Relaxed structures: AgSbTe2

Films of AgSbTe2 with (010) faces were cut to different thicknesses. Each has the bulk's composition, and bare surfaces. Indices refer to the conventional cell of the ordered crystal (C2/m). On the hexagonal axes of the simpler crystal in which Sb and Te aren't told apart, (010) is of the type {11-20}. The in-plane lattice was held at the bulk's, and all atoms relaxed.

AgSbTe2 (C2/m), relaxed in r2SCAN (VASP):
{"group": "C2/m", "cell": {"a": 7.522, "b": 4.327, "c": 7.402, "beta": 110.08}, "sites": [["Ag", "2a", 0, 0, 0], ["Sb", "2d", 0, 0.5, 0.5], ["Te", "4i", 0.2449, 0.5, 0.2388]]}

AgSbTe2 (C2/m), relaxed in PBEsol (ABINIT):
{"group": "C2/m", "cell": {"a": 7.407, "b": 4.284, "c": 7.25, "beta": 110.02}, "sites": [["Ag", "2a", 0, 0, 0], ["Sb", "2d", 0, 0.5, 0.5], ["Te", "4i", 0.2442, 0.5, 0.2331]]}

AgSbTe2 (C2/m), relaxed in GAM (VASP):
{"group": "C2/m", "cell": {"a": 7.761, "b": 4.477, "c": 7.798, "beta": 109.61}, "sites": [["Ag", "2a", 0, 0, 0], ["Sb", "2d", 0, 0.5, 0.5], ["Te", "4i", 0.2497, 0, 0.7461]]}

The (010) surface of AgSbTe2 (C2/m), 4.3 Å film, relaxed in r2SCAN (VASP):
8
Lattice="7.4023 -0.0074 0 -2.5775 7.0683 0 0 0 15.1538" pbc="T T F"
Te 1.254 2.003 6.476
Te 3.571 5.058 6.476
Sb 3.701 -0.004 6.659
Ag -1.289 3.534 7.368
Ag 0 0 7.786
Sb 2.412 3.53 8.494
Te 4.859 1.524 8.678
Te -0.035 5.537 8.678

The (010) surface of AgSbTe2 (C2/m), 4.3 Å film, relaxed in PBEsol (ABINIT):
8
Lattice="7.2512 -0.0087 0 -2.5262 6.9637 0 0 0 15.1538" pbc="T T F"
Te 1.209 2.004 6.448
Te 3.516 4.951 6.448
Sb 3.626 -0.004 6.659
Ag -1.263 3.482 7.382
Ag 0 0 7.772
Sb 2.362 3.477 8.494
Te 4.779 1.469 8.705
Te -0.054 5.486 8.705

The (010) surface of AgSbTe2 (C2/m), 4.3 Å film, relaxed in GAM (VASP):
8
Lattice="7.8034 0.0515 0 -2.6607 7.2938 0 0 0 15.1538" pbc="T T F"
Te 1.411 2.047 6.457
Te 3.731 5.299 6.457
Sb 3.902 0.026 6.732
Ag -1.33 3.647 7.427
Ag 0 0 7.727
Sb 2.571 3.673 8.422
Te 5.062 1.652 8.696
Te 0.081 5.694 8.696

The (010) surface of AgSbTe2 (C2/m), 6.5 Å film, relaxed in r2SCAN (VASP):
12
Lattice="7.4023 -0.0074 0 -2.5775 7.0683 0 0 0 17.3076" pbc="T T F"
Sb 3.701 -0.004 6.525
Te 1.012 1.771 6.583
Te 3.813 5.29 6.583
Ag -1.289 3.534 6.77
Ag 0 0 8.654
Te 4.816 1.66 8.654
Sb 2.412 3.53 8.654
Te 0.009 5.401 8.654
Ag -1.289 3.534 10.537
Te 1.012 1.771 10.724
Te 3.813 5.29 10.724
Sb 3.701 -0.004 10.782

The (010) surface of AgSbTe2 (C2/m), 6.5 Å film, relaxed in PBEsol (ABINIT):
12
Lattice="7.2512 -0.0087 0 -2.5262 6.9637 0 0 0 17.3076" pbc="T T F"
Sb 3.626 -0.004 6.525
Te 0.974 1.731 6.602
Te 3.751 5.224 6.602
Ag -1.263 3.482 6.768
Ag 0 0 8.654
Te 4.76 1.635 8.654
Sb 2.362 3.477 8.654
Te -0.035 5.32 8.654
Ag -1.263 3.482 10.539
Te 0.974 1.731 10.706
Te 3.751 5.224 10.706
Sb 3.626 -0.004 10.783

The (010) surface of AgSbTe2 (C2/m), 6.5 Å film, relaxed in GAM (VASP):
12
Lattice="7.8034 0.0515 0 -2.6607 7.2938 0 0 0 17.3076" pbc="T T F"
Te 1.074 1.898 6.538
Ag -1.33 3.647 6.466
Te 4.069 5.447 6.538
Sb 3.902 0.026 6.574
Ag 0 0 8.654
Te 4.979 1.736 8.654
Sb 2.571 3.673 8.654
Te 0.163 5.609 8.654
Sb 3.902 0.026 10.734
Te 1.074 1.898 10.77
Ag -1.33 3.647 10.842
Te 4.069 5.447 10.77

The (010) surface of AgSbTe2 (C2/m), 8.6 Å film, relaxed in r2SCAN (VASP):
16
Lattice="7.4023 -0.0074 0 -2.5775 7.0683 0 0 0 19.4613" pbc="T T F"
Te 1.185 1.897 6.332
Te 3.64 5.164 6.332
Sb 3.701 -0.004 6.648
Ag -1.289 3.534 6.82
Ag 0 0 7.985
Sb 2.412 3.53 8.305
Te 4.937 1.679 8.544
Te -0.112 5.382 8.544
Te 1.177 1.848 10.918
Te 3.648 5.213 10.918
Sb 3.701 -0.004 11.157
Ag -1.289 3.534 11.476
Ag 0 0 12.641
Sb 2.412 3.53 12.814
Te 4.929 1.629 13.13
Te -0.104 5.431 13.13

The (010) surface of AgSbTe2 (C2/m), 8.6 Å film, relaxed in PBEsol (ABINIT):
16
Lattice="7.2512 -0.0087 0 -2.5262 6.9637 0 0 0 19.4613" pbc="T T F"
Te 1.085 1.8 6.497
Te 3.64 5.155 6.497
Sb 3.626 -0.004 6.766
Ag -1.263 3.482 6.802
Ag 0 0 8.4
Sb 2.362 3.477 8.421
Te 4.891 1.707 8.678
Te -0.166 5.248 8.678
Te 1.097 1.767 10.783
Te 3.628 5.188 10.783
Sb 3.626 -0.004 11.041
Ag -1.263 3.482 11.061
Ag 0 0 12.66
Sb 2.362 3.477 12.695
Te 4.903 1.673 12.965
Te -0.178 5.282 12.965
